Relaxed structures: SrGd2O4

One point defect at a time was put into SrGd2O4: O vacancy; Gd-on-Sr antisite; Gd vacancy. The perfect cell has 28 atoms. Its lattice was held, and the atoms relaxed.

SrGd2O4 (Fd-3m), spin-polarized, relaxed in PBEsol:
{"group": "Fd-3m", "origin": 2, "cell": {"a": 9.838}, "sites": [["Gd", "16c", 0, 0, 0], ["O", "32e", 0.016, 0.016, 0.234], ["Sr", "8b", 0.125, 0.125, 0.625]]}

SrGd2O4 (Fd-3m), spin-polarized, relaxed in r2SCAN:
{"group": "Fd-3m", "origin": 2, "cell": {"a": 9.913}, "sites": [["Gd", "16c", 0, 0, 0], ["O", "32e", 0.016, 0.016, 0.234], ["Sr", "8b", 0.125, 0.125, 0.625]]}

A neutral O vacancy in SrGd2O4 (Fd-3m), 28-atom cell, spin-polarized, relaxed in PBEsol:
27
Lattice="-4.919 0 4.919 -4.919 0 -4.919 0 -9.8381 0" pbc="T T T"
O -3.875 -1.077 -3.875
Gd -3.691 -8.611 -3.691
Gd -6.139 -1.24 -3.62
O -3.548 -6.304 -3.548
O -6.299 -3.529 -3.499
Sr -2.516 -2.517 -2.516
O -3.54 -8.428 -1.394
O -1.392 -6.302 -1.392
O -8.418 -3.529 -1.38
O -6.288 -1.377 -1.369
Gd -1.239 -8.533 -1.239
Gd -3.707 -6.142 -1.241
Gd -6.142 -3.713 -1.223
Gd -8.539 -1.24 -1.22
O -6.002 -6.002 -1.083
O -3.852 -3.858 -1.066
Sr -0.015 -4.873 -0.015
Sr -4.871 -0.008 0.048
O -1.086 -8.789 1.045
O -3.85 -5.993 1.069
O -5.985 -3.858 1.067
Gd -6.16 -6.142 1.212
Gd -3.686 -3.683 1.233
O -6.313 -8.428 1.379
O -3.491 -1.386 1.428
Sr -2.468 -7.39 2.451
O -3.874 -8.789 3.833

A neutral O vacancy in SrGd2O4 (Fd-3m), 28-atom cell, spin-polarized, relaxed in r2SCAN:
27
Lattice="-4.9566 0 4.9566 -4.9566 0 -4.9566 0 -9.9131 0" pbc="T T T"
O -3.907 -1.081 -3.907
Gd -3.722 -8.674 -3.722
Gd -6.188 -1.25 -3.654
O -3.576 -6.349 -3.576
O -6.343 -3.556 -3.52
Sr -2.54 -2.539 -2.54
O -3.57 -8.489 -1.408
O -1.405 -6.351 -1.405
O -8.476 -3.556 -1.386
O -6.333 -1.388 -1.376
Gd -1.253 -8.608 -1.253
Gd -3.734 -6.19 -1.249
Gd -6.185 -3.737 -1.229
Gd -8.611 -1.25 -1.231
O -6.045 -6.045 -1.088
O -3.879 -3.889 -1.069
Sr -0.018 -4.911 -0.018
Sr -4.907 -0.008 0.05
O -1.096 -8.855 1.049
O -3.878 -6.04 1.079
O -6.025 -3.889 1.077
Gd -6.206 -6.19 1.223
Gd -3.711 -3.714 1.246
O -6.365 -8.489 1.386
O -3.514 -1.4 1.442
Sr -2.484 -7.445 2.473
O -3.907 -8.855 3.86

A neutral Gd-on-Sr antisite in SrGd2O4 (Fd-3m), 28-atom cell, spin-polarized, relaxed in PBEsol:
{"group": "P-4m2", "cell": {"a": 6.957, "c": 9.838}, "sites": [["Gd", "1b", 0.5, 0.5, 0], ["Gd", "4j", 0, 0.2491, 0.123], ["Gd", "4k", 0.2516, 0.5, 0.3742], ["O", "4j", 0, 0.2144, 0.8896], ["O", "4j", 0, 0.2834, 0.3557], ["O", "4k", 0.2332, 0.5, 0.1307], ["O", "4k", 0.2802, 0.5, 0.6065], ["Sr", "1d", 0, 0, 0.5], ["Sr", "2g", 0, 0.5, 0.751]]}

A neutral Gd-on-Sr antisite in SrGd2O4 (Fd-3m), 28-atom cell, spin-polarized, relaxed in r2SCAN:
{"group": "P-4m2", "cell": {"a": 7.01, "c": 9.913}, "sites": [["Gd", "1b", 0.5, 0.5, 0], ["Gd", "4j", 0, 0.2488, 0.1228], ["Gd", "4k", 0.2519, 0.5, 0.3742], ["O", "4j", 0, 0.2139, 0.8899], ["O", "4j", 0, 0.2841, 0.3548], ["O", "4k", 0.2333, 0.5, 0.1303], ["O", "4k", 0.2802, 0.5, 0.6058], ["Sr", "1d", 0, 0, 0.5], ["Sr", "2g", 0, 0.5, 0.7513]]}

A neutral Gd vacancy in SrGd2O4 (Fd-3m), 28-atom cell, spin-polarized, relaxed in PBEsol:
{"group": "P2/m", "cell": {"a": 6.957, "b": 6.957, "c": 9.838, "beta": 90.0}, "sites": [["Gd", "1b", 0, 0.5, 0], ["Gd", "1c", 0, 0, 0.5], ["Gd", "1e", 0.5, 0.5, 0], ["Gd", "4o", 0.2563, 0.2457, 0.2523], ["O", "2m", 0.031, 0, 0.2639], ["O", "2m", 0.4461, 0, 0.2149], ["O", "2n", 0.0356, 0.5, 0.2255], ["O", "2n", 0.4716, 0.5, 0.2345], ["O", "4o", 0.209, 0.2376, 0.4738], ["O", "4o", 0.2465, 0.2899, 0.0149], ["Sr", "2m", 0.2498, 0, 0.8841], ["Sr", "2n", 0.2354, 0.5, 0.6243]]}

A neutral Gd vacancy in SrGd2O4 (Fd-3m), 28-atom cell, spin-polarized, relaxed in r2SCAN:
{"group": "P2/m", "cell": {"a": 7.01, "b": 7.01, "c": 9.913, "beta": 90.0}, "sites": [["Gd", "1b", 0, 0.5, 0], ["Gd", "1c", 0, 0, 0.5], ["Gd", "1e", 0.5, 0.5, 0], ["Gd", "4o", 0.2562, 0.2458, 0.2496], ["O", "2m", 0.0321, 0, 0.2639], ["O", "2m", 0.4507, 0, 0.2239], ["O", "2n", 0.036, 0.5, 0.2248], ["O", "2n", 0.4704, 0.5, 0.2337], ["O", "4o", 0.2014, 0.2482, 0.476], ["O", "4o", 0.2473, 0.2878, 0.0145], ["Sr", "2m", 0.2485, 0, 0.8824], ["Sr", "2n", 0.2381, 0.5, 0.633]]}
